Relaxed structures from a DFT study of the etch step (*Si)2(*SiH)Si(NH2) + H2O(g) → (*Si)2Si(NH2)(OH) + *SiH2 (H2O breaking the Si-Si dimer bond) on Si(100)-(2×1), with one H on each dimer atom

They can include metastable forms, forms that only their symmetry keeps from distorting, and reference structures, such as a clean host or a free molecule. Many lattices were held, and may come from another functional. Learned potentials proposed many of the starting structures, and made any amorphous part.

A slab (25 H, 1 N and 56 Si atoms), relaxed in r2SCAN+rVV10 with the first 32 atoms held:
82
Lattice="10.8715 0 0 0 10.8715 0 0 0 25" pbc="T T F"
H 0.806 0.806 6.005
H 6.239 0.804 6
H 1.912 1.912 6.005
H 7.35 1.914 6
H 3.524 3.524 6.005
H 8.957 3.522 6
H 4.63 4.63 6.005
H 10.068 4.632 6
H 0.804 6.239 6
H 6.242 6.242 6.005
H 7.348 7.348 6.005
H 1.914 7.35 6
H 3.522 8.957 6
H 8.959 8.959 6.005
H 4.632 10.068 6
H 10.066 10.066 6.005
Si 0 0 6.928
Si 5.436 0 6.928
Si 2.718 2.718 6.928
Si 8.154 2.718 6.928
Si 0 5.436 6.928
Si 5.436 5.436 6.928
Si 2.718 8.154 6.928
Si 8.154 8.154 6.928
Si 4.077 1.359 8.287
Si 9.513 1.359 8.287
Si 1.359 4.077 8.287
Si 6.795 4.077 8.287
Si 4.077 6.795 8.287
Si 9.513 6.795 8.287
Si 1.359 9.513 8.287
Si 6.795 9.513 8.287
Si 8.13 0.023 9.642
Si 5.46 2.694 9.642
Si 10.848 2.742 9.642
Si 8.176 5.413 9.642
Si 2.695 5.459 9.642
Si 0.024 8.13 9.642
Si 5.413 8.176 9.642
Si 2.741 10.85 9.642
Si 1.362 1.364 10.916
Si 4.077 4.075 10.913
Si 6.793 6.793 10.917
Si 9.512 9.511 10.914
Si 6.796 1.359 11.082
Si 9.511 4.077 11.081
Si 1.357 6.793 11.082
Si 4.077 9.512 11.08
Si 0 0.002 12.224
Si 2.721 2.723 12.234
Si 5.434 5.43 12.23
Si 8.154 8.152 12.23
Si 8.155 2.718 12.483
Si 0.001 5.431 12.481
Si 2.719 8.152 12.48
Si 5.438 10.869 12.48
Si 9.593 1.282 13.72
Si 4.005 1.433 13.719
Si 1.448 4.015 13.727
Si 6.718 4.151 13.723
Si 4.151 6.715 13.721
Si 9.435 6.867 13.719
Si 6.872 9.433 13.721
Si 1.283 9.591 13.714
Si 2.211 0.509 14.932
Si 0.514 2.216 14.929
Si 4.928 3.221 14.938
Si 7.643 5.943 14.939
Si 5.941 7.646 14.939
Si 10.365 8.661 14.93
Si 8.662 10.365 14.936
Si 3.239 4.941 14.98
H 2.584 0.132 16.329
H 0.138 2.583 16.328
H 5.303 2.843 16.335
H 8.021 5.567 16.334
H 5.567 8.028 16.332
H 10.747 8.285 16.326
H 8.29 10.738 16.333
N 2.958 5.426 16.617
H 2.429 6.27 16.791
H 2.736 4.725 17.31

A slab (25 H, 1 N and 56 Si atoms), relaxed in r2SCAN+rVV10 with the first 32 atoms held:
82
Lattice="10.8715 0 0 0 10.8715 0 0 0 25" pbc="T T F"
H 0.806 0.806 6.005
H 6.239 0.804 6
H 1.912 1.912 6.005
H 7.35 1.914 6
H 3.524 3.524 6.005
H 8.957 3.522 6
H 4.63 4.63 6.005
H 10.068 4.632 6
H 0.804 6.239 6
H 6.242 6.242 6.005
H 7.348 7.348 6.005
H 1.914 7.35 6
H 3.522 8.957 6
H 8.959 8.959 6.005
H 4.632 10.068 6
H 10.066 10.066 6.005
Si 0 0 6.928
Si 5.436 0 6.928
Si 2.718 2.718 6.928
Si 8.154 2.718 6.928
Si 0 5.436 6.928
Si 5.436 5.436 6.928
Si 2.718 8.154 6.928
Si 8.154 8.154 6.928
Si 4.077 1.359 8.287
Si 9.513 1.359 8.287
Si 1.359 4.077 8.287
Si 6.795 4.077 8.287
Si 4.077 6.795 8.287
Si 9.513 6.795 8.287
Si 1.359 9.513 8.287
Si 6.795 9.513 8.287
Si 8.131 0.023 9.642
Si 5.46 2.693 9.641
Si 10.848 2.742 9.642
Si 8.175 5.414 9.641
Si 2.695 5.459 9.642
Si 0.023 8.13 9.642
Si 5.412 8.177 9.642
Si 2.74 10.851 9.642
Si 1.361 1.362 10.917
Si 4.077 4.075 10.912
Si 6.793 6.794 10.917
Si 9.512 9.511 10.915
Si 6.796 1.358 11.083
Si 9.51 4.077 11.08
Si 1.359 6.795 11.082
Si 4.076 9.514 11.079
Si 2.725 2.716 12.232
Si 5.438 5.427 12.229
Si 8.155 8.152 12.231
Si 0.002 10.87 12.227
Si 8.155 2.717 12.483
Si 10.869 5.434 12.478
Si 2.718 8.157 12.479
Si 5.436 10.87 12.481
Si 9.591 1.28 13.718
Si 4.009 1.437 13.726
Si 1.437 4.004 13.713
Si 6.715 4.144 13.725
Si 4.151 6.715 13.71
Si 9.438 6.87 13.722
Si 6.872 9.436 13.721
Si 1.283 9.589 13.721
Si 2.215 0.507 14.934
Si 0.512 2.209 14.929
Si 4.912 3.241 14.938
Si 7.646 5.938 14.934
Si 5.943 7.64 14.928
Si 10.368 8.658 14.941
Si 8.665 10.361 14.937
Si 3.192 4.964 14.953
H 2.583 0.135 16.333
H 0.138 2.586 16.327
H 5.29 2.865 16.335
H 8.018 5.568 16.333
H 5.565 8.012 16.326
H 10.742 8.285 16.337
H 8.288 10.741 16.331
N 2.636 5.535 16.488
H 3.236 6.13 17.042
H 2.096 4.922 17.084

A slab (27 H, 1 N, 1 O and 56 Si atoms), relaxed in r2SCAN+rVV10 with the first 32 atoms held:
85
Lattice="10.8715 0 0 0 10.8715 0 0 0 25" pbc="T T F"
H 0.806 0.806 6.005
H 6.239 0.804 6
H 1.912 1.912 6.005
H 7.35 1.914 6
H 3.524 3.524 6.005
H 8.957 3.522 6
H 4.63 4.63 6.005
H 10.068 4.632 6
H 0.804 6.239 6
H 6.242 6.242 6.005
H 7.348 7.348 6.005
H 1.914 7.35 6
H 3.522 8.957 6
H 8.959 8.959 6.005
H 4.632 10.068 6
H 10.066 10.066 6.005
Si 0 0 6.928
Si 5.436 0 6.928
Si 2.718 2.718 6.928
Si 8.154 2.718 6.928
Si 0 5.436 6.928
Si 5.436 5.436 6.928
Si 2.718 8.154 6.928
Si 8.154 8.154 6.928
Si 4.077 1.359 8.287
Si 9.513 1.359 8.287
Si 1.359 4.077 8.287
Si 6.795 4.077 8.287
Si 4.077 6.795 8.287
Si 9.513 6.795 8.287
Si 1.359 9.513 8.287
Si 6.795 9.513 8.287
Si 8.128 0.023 9.642
Si 5.458 2.693 9.642
Si 10.851 2.741 9.642
Si 8.178 5.412 9.641
Si 2.696 5.456 9.642
Si 0.023 8.128 9.642
Si 5.412 8.18 9.641
Si 2.741 10.852 9.642
Si 1.362 1.363 10.919
Si 4.074 4.071 10.917
Si 6.795 6.796 10.91
Si 9.512 9.512 10.911
Si 6.793 1.358 11.084
Si 9.513 4.074 11.08
Si 1.361 6.792 11.081
Si 4.077 9.518 11.08
Si 10.87 -0.001 12.222
Si 2.723 2.714 12.246
Si 5.439 5.432 12.22
Si 8.153 8.153 12.226
Si 5.431 0.004 12.49
Si 8.157 2.713 12.48
Si 0.004 5.429 12.482
Si 2.718 8.159 12.473
Si 9.598 1.283 13.718
Si 1.43 3.992 13.737
Si 6.72 4.15 13.712
Si 4.152 6.719 13.702
Si 9.439 6.869 13.713
Si 6.874 9.437 13.72
Si 1.289 9.598 13.71
Si 3.996 1.431 13.751
Si 4.932 3.24 14.938
Si 3.217 4.945 14.944
Si 7.647 5.94 14.927
Si 5.943 7.64 14.923
Si 10.372 8.662 14.922
Si 8.668 10.363 14.933
Si 2.203 0.498 14.969
Si 0.502 2.2 14.965
H 2.574 0.039 16.335
H 0.068 2.587 16.335
H 5.348 2.897 16.333
H 8.019 5.566 16.325
H 5.562 8.007 16.322
H 10.75 8.279 16.318
H 8.298 10.732 16.331
N 2.736 5.315 16.597
H 1.825 5.751 16.698
H 3.403 5.85 17.144
H 2.663 3.547 17.314
O 2.615 2.578 17.451
H 3.484 2.328 17.778

A slab (27 H, 1 N, 1 O and 56 Si atoms), relaxed in r2SCAN+rVV10 with the first 32 atoms held:
85
Lattice="10.8715 0 0 0 10.8715 0 0 0 25" pbc="T T F"
H 0.806 0.806 6.005
H 6.239 0.804 6
H 1.912 1.912 6.005
H 7.35 1.914 6
H 3.524 3.524 6.005
H 8.957 3.522 6
H 4.63 4.63 6.005
H 10.068 4.632 6
H 0.804 6.239 6
H 6.242 6.242 6.005
H 7.348 7.348 6.005
H 1.914 7.35 6
H 3.522 8.957 6
H 8.959 8.959 6.005
H 4.632 10.068 6
H 10.066 10.066 6.005
Si 0 0 6.928
Si 5.436 0 6.928
Si 2.718 2.718 6.928
Si 8.154 2.718 6.928
Si 0 5.436 6.928
Si 5.436 5.436 6.928
Si 2.718 8.154 6.928
Si 8.154 8.154 6.928
Si 4.077 1.359 8.287
Si 9.513 1.359 8.287
Si 1.359 4.077 8.287
Si 6.795 4.077 8.287
Si 4.077 6.795 8.287
Si 9.513 6.795 8.287
Si 1.359 9.513 8.287
Si 6.795 9.513 8.287
Si 8.127 0.026 9.642
Si 0 2.732 9.643
Si 5.46 2.694 9.645
Si 8.159 5.42 9.639
Si 2.693 5.461 9.646
Si 0.022 8.133 9.639
Si 5.42 8.154 9.644
Si 2.735 10.863 9.64
Si 4.075 4.075 10.919
Si 9.51 9.513 10.912
Si 1.395 1.384 10.96
Si 9.515 4.08 11.031
Si 6.769 6.761 10.961
Si 4.074 9.509 11.037
Si 6.793 1.36 11.087
Si 1.356 6.802 11.08
Si 0.001 0.01 12.221
Si 8.144 8.151 12.225
Si 2.762 2.758 12.307
Si 5.395 5.389 12.302
Si 8.184 2.742 12.442
Si 10.839 5.435 12.442
Si 5.41 10.845 12.447
Si 2.722 8.184 12.453
Si 9.589 1.296 13.701
Si 1.382 4.038 13.715
Si 6.759 4.122 13.744
Si 4.123 6.758 13.726
Si 9.432 6.873 13.71
Si 6.86 9.438 13.702
Si 1.281 9.603 13.712
Si 4.034 1.399 13.754
Si 2.203 0.515 14.949
Si 0.497 2.22 14.933
Si 7.649 5.949 14.942
Si 5.943 7.654 14.935
Si 10.34 8.683 14.907
Si 8.65 10.378 14.904
Si 5.705 2.455 15.025
H 6.771 1.406 15.063
Si 2.725 5.415 15.056
O 3.541 4.28 15.95
H 1.942 7.479 16.002
N 1.9 6.477 16.115
H 2.548 0.122 16.348
H 0.109 2.584 16.329
H 8.032 5.596 16.343
H 5.581 8.034 16.334
H 10.667 8.357 16.328
H 8.303 10.725 16.314
H 5.442 2.752 16.453
H 1.075 6.204 16.63
H 4.014 4.614 16.721

A slab (27 H, 1 N, 1 O and 56 Si atoms), relaxed in r2SCAN+rVV10 with the first 32 atoms held:
85
Lattice="10.8715 0 0 0 10.8715 0 0 0 25" pbc="T T F"
H 0.806 0.806 6.005
H 6.239 0.804 6
H 1.912 1.912 6.005
H 7.35 1.914 6
H 3.524 3.524 6.005
H 8.957 3.522 6
H 4.63 4.63 6.005
H 10.068 4.632 6
H 0.804 6.239 6
H 6.242 6.242 6.005
H 7.348 7.348 6.005
H 1.914 7.35 6
H 3.522 8.957 6
H 8.959 8.959 6.005
H 4.632 10.068 6
H 10.066 10.066 6.005
Si 0 0 6.928
Si 5.436 0 6.928
Si 2.718 2.718 6.928
Si 8.154 2.718 6.928
Si 0 5.436 6.928
Si 5.436 5.436 6.928
Si 2.718 8.154 6.928
Si 8.154 8.154 6.928
Si 4.077 1.359 8.287
Si 9.513 1.359 8.287
Si 1.359 4.077 8.287
Si 6.795 4.077 8.287
Si 4.077 6.795 8.287
Si 9.513 6.795 8.287
Si 1.359 9.513 8.287
Si 6.795 9.513 8.287
Si 8.128 0.024 9.641
Si 5.458 2.693 9.642
Si 10.85 2.741 9.642
Si 8.178 5.413 9.641
Si 2.695 5.456 9.643
Si 0.023 8.129 9.641
Si 5.412 8.18 9.641
Si 2.741 10.852 9.642
Si 1.363 1.364 10.92
Si 4.074 4.071 10.918
Si 6.794 6.796 10.911
Si 9.51 9.512 10.91
Si 6.792 1.358 11.084
Si 9.512 4.075 11.081
Si 1.36 6.792 11.081
Si 4.077 9.518 11.081
Si 10.87 -0.001 12.22
Si 2.725 2.713 12.249
Si 5.438 5.432 12.221
Si 8.152 8.154 12.227
Si 5.431 0.004 12.491
Si 8.153 2.717 12.48
Si 0.002 5.43 12.482
Si 2.718 8.157 12.472
Si 9.591 1.28 13.712
Si 1.434 3.997 13.737
Si 6.713 4.149 13.715
Si 4.15 6.716 13.703
Si 9.436 6.869 13.715
Si 6.871 9.436 13.722
Si 1.287 9.597 13.707
Si 4.003 1.435 13.754
Si 0.503 2.195 14.945
Si 3.223 4.938 14.949
Si 7.644 5.938 14.927
Si 5.941 7.639 14.925
Si 10.37 8.662 14.921
Si 8.665 10.363 14.934
Si 2.208 0.494 14.961
Si 4.937 3.233 14.958
H 2.558 0.046 16.337
H 0.073 2.572 16.325
H 5.347 2.892 16.349
H 8.018 5.566 16.325
H 5.56 8.006 16.324
H 10.751 8.282 16.317
H 8.302 10.739 16.333
N 2.732 5.312 16.598
H 1.858 5.82 16.685
H 3.428 5.781 17.168
H 2.65 3.549 17.328
O 2.791 2.594 17.494
H 1.957 2.276 17.852

A slab (27 H, 1 N, 1 O and 56 Si atoms), relaxed in r2SCAN+rVV10 with the first 32 atoms held:
85
Lattice="10.8715 0 0 0 10.8715 0 0 0 25" pbc="T T F"
H 0.806 0.806 6.005
H 6.239 0.804 6
H 1.912 1.912 6.005
H 7.35 1.914 6
H 3.524 3.524 6.005
H 8.957 3.522 6
H 4.63 4.63 6.005
H 10.068 4.632 6
H 0.804 6.239 6
H 6.242 6.242 6.005
H 7.348 7.348 6.005
H 1.914 7.35 6
H 3.522 8.957 6
H 8.959 8.959 6.005
H 4.632 10.068 6
H 10.066 10.066 6.005
Si 0 0 6.928
Si 5.436 0 6.928
Si 2.718 2.718 6.928
Si 8.154 2.718 6.928
Si 0 5.436 6.928
Si 5.436 5.436 6.928
Si 2.718 8.154 6.928
Si 8.154 8.154 6.928
Si 4.077 1.359 8.287
Si 9.513 1.359 8.287
Si 1.359 4.077 8.287
Si 6.795 4.077 8.287
Si 4.077 6.795 8.287
Si 9.513 6.795 8.287
Si 1.359 9.513 8.287
Si 6.795 9.513 8.287
Si 8.13 0.023 9.642
Si 5.458 2.694 9.642
Si 10.849 2.742 9.642
Si 8.176 5.413 9.642
Si 2.694 5.458 9.643
Si 0.023 8.129 9.641
Si 5.412 8.177 9.642
Si 2.74 10.852 9.642
Si 1.362 1.365 10.919
Si 4.075 4.074 10.915
Si 6.794 6.794 10.915
Si 9.511 9.51 10.913
Si 6.795 1.359 11.082
Si 9.513 4.077 11.08
Si 1.358 6.794 11.083
Si 4.076 9.515 11.079
Si 2.719 2.723 12.241
Si 5.437 5.428 12.227
Si 8.154 8.151 12.231
Si 0 10.87 12.223
Si 8.157 2.717 12.479
Si 0 5.432 12.484
Si 2.72 8.156 12.476
Si 5.435 10.87 12.482
Si 9.59 1.279 13.714
Si 4.009 1.438 13.728
Si 1.443 4.012 13.735
Si 6.721 4.148 13.719
Si 4.151 6.715 13.707
Si 9.438 6.87 13.722
Si 6.872 9.436 13.72
Si 1.279 9.585 13.715
Si 2.203 0.509 14.923
Si 0.501 2.213 14.931
Si 4.914 3.25 14.926
Si 7.645 5.939 14.935
Si 5.942 7.641 14.927
Si 10.366 8.658 14.94
Si 8.665 10.363 14.935
Si 3.2 4.978 14.977
H 2.57 0.122 16.324
H 0.11 2.564 16.329
H 5.316 2.864 16.32
H 8.015 5.567 16.333
H 5.561 8.014 16.324
H 10.744 8.288 16.335
H 8.289 10.744 16.33
N 2.707 5.553 16.523
H 3.227 6.31 16.945
H 2.459 4.851 17.213
H 3.633 2.569 17.554
H 2.228 1.986 17.68
O 2.725 2.805 17.782

A slab (27 H, 1 N, 1 O and 56 Si atoms), relaxed in r2SCAN+rVV10 with the first 32 atoms held:
85
Lattice="10.8715 0 0 0 10.8715 0 0 0 25" pbc="T T F"
H 0.806 0.806 6.005
H 6.239 0.804 6
H 1.912 1.912 6.005
H 7.35 1.914 6
H 3.524 3.524 6.005
H 8.957 3.522 6
H 4.63 4.63 6.005
H 10.068 4.632 6
H 0.804 6.239 6
H 6.242 6.242 6.005
H 7.348 7.348 6.005
H 1.914 7.35 6
H 3.522 8.957 6
H 8.959 8.959 6.005
H 4.632 10.068 6
H 10.066 10.066 6.005
Si 0 0 6.928
Si 5.436 0 6.928
Si 2.718 2.718 6.928
Si 8.154 2.718 6.928
Si 0 5.436 6.928
Si 5.436 5.436 6.928
Si 2.718 8.154 6.928
Si 8.154 8.154 6.928
Si 4.077 1.359 8.287
Si 9.513 1.359 8.287
Si 1.359 4.077 8.287
Si 6.795 4.077 8.287
Si 4.077 6.795 8.287
Si 9.513 6.795 8.287
Si 1.359 9.513 8.287
Si 6.795 9.513 8.287
Si 8.131 0.024 9.641
Si 5.46 2.695 9.642
Si 10.849 2.741 9.642
Si 8.173 5.414 9.642
Si 2.696 5.458 9.643
Si 0.025 8.13 9.641
Si 5.412 8.176 9.642
Si 2.74 10.85 9.642
Si 1.361 1.362 10.917
Si 4.078 4.076 10.916
Si 6.79 6.793 10.918
Si 9.514 9.513 10.911
Si 6.796 1.36 11.081
Si 9.51 4.077 11.078
Si 1.363 6.796 11.082
Si 4.074 9.511 11.08
Si 2.725 2.716 12.232
Si 5.432 5.433 12.239
Si 8.156 8.153 12.222
Si 0.002 10.87 12.228
Si 8.156 2.718 12.483
Si 0.001 5.433 12.474
Si 2.722 8.152 12.486
Si 5.437 10.868 12.475
Si 9.59 1.279 13.72
Si 4.008 1.43 13.72
Si 1.439 4.004 13.714
Si 6.717 4.145 13.726
Si 4.145 6.71 13.734
Si 9.444 6.874 13.711
Si 6.874 9.436 13.711
Si 1.283 9.588 13.721
Si 2.214 0.505 14.934
Si 0.513 2.209 14.927
Si 4.907 3.239 14.925
Si 7.647 5.952 14.919
Si 5.942 7.653 14.93
Si 10.366 8.659 14.939
Si 8.661 10.359 14.934
Si 3.182 4.953 14.979
H 2.582 0.13 16.332
H 0.139 2.585 16.326
H 5.291 2.839 16.321
H 8.037 5.591 16.322
H 5.592 8.051 16.325
H 10.731 8.278 16.335
H 8.279 10.73 16.33
N 2.624 5.446 16.532
H 1.89 4.907 16.972
H 3.332 5.715 17.207
H 5.615 4.531 17.538
O 5.414 5.453 17.741
H 6.258 5.908 17.653

A slab (27 H, 1 N, 1 O and 56 Si atoms), relaxed in r2SCAN+rVV10 with the first 32 atoms held:
85
Lattice="10.8715 0 0 0 10.8715 0 0 0 25" pbc="T T F"
H 0.806 0.806 6.005
H 6.239 0.804 6
H 1.912 1.912 6.005
H 7.35 1.914 6
H 3.524 3.524 6.005
H 8.957 3.522 6
H 4.63 4.63 6.005
H 10.068 4.632 6
H 0.804 6.239 6
H 6.242 6.242 6.005
H 7.348 7.348 6.005
H 1.914 7.35 6
H 3.522 8.957 6
H 8.959 8.959 6.005
H 4.632 10.068 6
H 10.066 10.066 6.005
Si 0 0 6.928
Si 5.436 0 6.928
Si 2.718 2.718 6.928
Si 8.154 2.718 6.928
Si 0 5.436 6.928
Si 5.436 5.436 6.928
Si 2.718 8.154 6.928
Si 8.154 8.154 6.928
Si 4.077 1.359 8.287
Si 9.513 1.359 8.287
Si 1.359 4.077 8.287
Si 6.795 4.077 8.287
Si 4.077 6.795 8.287
Si 9.513 6.795 8.287
Si 1.359 9.513 8.287
Si 6.795 9.513 8.287
Si 8.132 0.022 9.64
Si 5.46 2.694 9.643
Si 10.87 2.735 9.642
Si 8.16 5.421 9.64
Si 2.692 5.462 9.646
Si 0.024 8.13 9.642
Si 5.419 8.155 9.642
Si 2.734 10.864 9.64
Si 4.077 4.078 10.915
Si 9.513 9.512 10.914
Si 1.388 1.383 10.956
Si 9.525 4.089 11.034
Si 6.769 6.765 10.959
Si 4.065 9.499 11.037
Si 6.796 1.358 11.079
Si 1.357 6.799 11.088
Si 0.005 0.007 12.227
Si 8.145 8.15 12.227
Si 2.757 2.761 12.293
Si 5.388 5.4 12.299
Si 8.193 2.738 12.431
Si 5.417 10.832 12.431
Si 10.849 5.433 12.463
Si 2.721 8.176 12.467
Si 9.588 1.296 13.7
Si 4.021 1.378 13.715
Si 1.404 4.028 13.736
Si 6.775 4.135 13.715
Si 4.118 6.749 13.747
Si 9.433 6.88 13.718
Si 6.856 9.436 13.701
Si 1.274 9.592 13.721
Si 2.204 0.503 14.946
Si 0.499 2.21 14.938
Si 7.649 5.951 14.945
Si 5.941 7.655 14.94
Si 10.336 8.689 14.925
Si 8.644 10.38 14.896
Si 5.663 2.49 14.97
Si 2.676 5.466 15.105
H 6.691 1.467 15.309
N 1.534 6.567 15.773
H 4.138 4.104 16.248
H 0.706 6.166 16.198
H 2.577 0.126 16.342
H 0.116 2.574 16.335
H 5.205 2.945 16.319
H 8.03 5.579 16.341
H 5.587 8.04 16.338
H 8.283 10.742 16.298
O 3.427 4.746 16.378
H 1.89 7.293 16.383
H 10.598 8.425 16.368

A slab (27 H, 1 N, 1 O and 56 Si atoms), relaxed in r2SCAN+rVV10 with the first 32 atoms held:
85
Lattice="10.8715 0 0 0 10.8715 0 0 0 25" pbc="T T F"
H 0.806 0.806 6.006
H 6.239 0.804 6
H 1.912 1.912 6.006
H 7.35 1.914 6
H 3.524 3.524 6.006
H 8.957 3.522 6
H 4.63 4.63 6.006
H 10.068 4.632 6
H 0.804 6.239 6
H 6.242 6.242 6.006
H 7.348 7.348 6.006
H 1.914 7.35 6
H 3.522 8.957 6
H 8.959 8.959 6.006
H 4.632 10.068 6
H 10.066 10.066 6.006
Si 0 0 6.928
Si 5.436 0 6.928
Si 2.718 2.718 6.928
Si 8.154 2.718 6.928
Si 0 5.436 6.928
Si 5.436 5.436 6.928
Si 2.718 8.154 6.928
Si 8.154 8.154 6.928
Si 4.077 1.359 8.287
Si 9.513 1.359 8.287
Si 1.359 4.077 8.287
Si 6.795 4.077 8.287
Si 4.077 6.795 8.287
Si 9.513 6.795 8.287
Si 1.359 9.513 8.287
Si 6.795 9.513 8.287
Si 8.128 0.026 9.643
Si 0 2.733 9.644
Si 5.46 2.694 9.645
Si 8.162 5.419 9.64
Si 2.693 5.46 9.646
Si 0.021 8.132 9.64
Si 5.422 8.153 9.644
Si 2.735 10.866 9.639
Si 4.078 4.077 10.92
Si 9.51 9.513 10.912
Si 1.393 1.384 10.959
Si 9.517 4.08 11.036
Si 6.771 6.758 10.962
Si 4.074 9.51 11.032
Si 6.795 1.361 11.088
Si 1.354 6.799 11.081
Si 0.003 0.008 12.223
Si 8.144 8.151 12.225
Si 2.763 2.758 12.303
Si 5.396 5.391 12.307
Si 8.182 2.745 12.447
Si 2.72 8.187 12.444
Si 5.412 10.841 12.443
Si 10.842 5.432 12.452
Si 9.587 1.293 13.7
Si 4.031 1.393 13.745
Si 1.394 4.031 13.725
Si 4.117 6.772 13.715
Si 9.424 6.871 13.713
Si 6.858 9.436 13.704
Si 1.28 9.594 13.71
Si 6.755 4.119 13.754
Si 2.203 0.503 14.942
Si 0.498 2.21 14.934
Si 5.935 7.655 14.935
Si 10.343 8.683 14.909
Si 8.649 10.376 14.905
Si 5.699 2.447 15.024
Si 7.64 5.949 14.951
H 6.749 1.381 15.058
Si 2.742 5.425 15.054
O 3.872 4.59 15.936
H 0.689 6.181 16.054
N 1.692 6.27 16.107
H 2.555 0.12 16.344
H 0.116 2.573 16.333
H 5.568 8.042 16.331
H 10.669 8.358 16.33
H 8.303 10.726 16.314
H 8.031 5.603 16.35
H 5.411 2.705 16.454
H 1.961 7.108 16.602
H 3.541 4.116 16.707
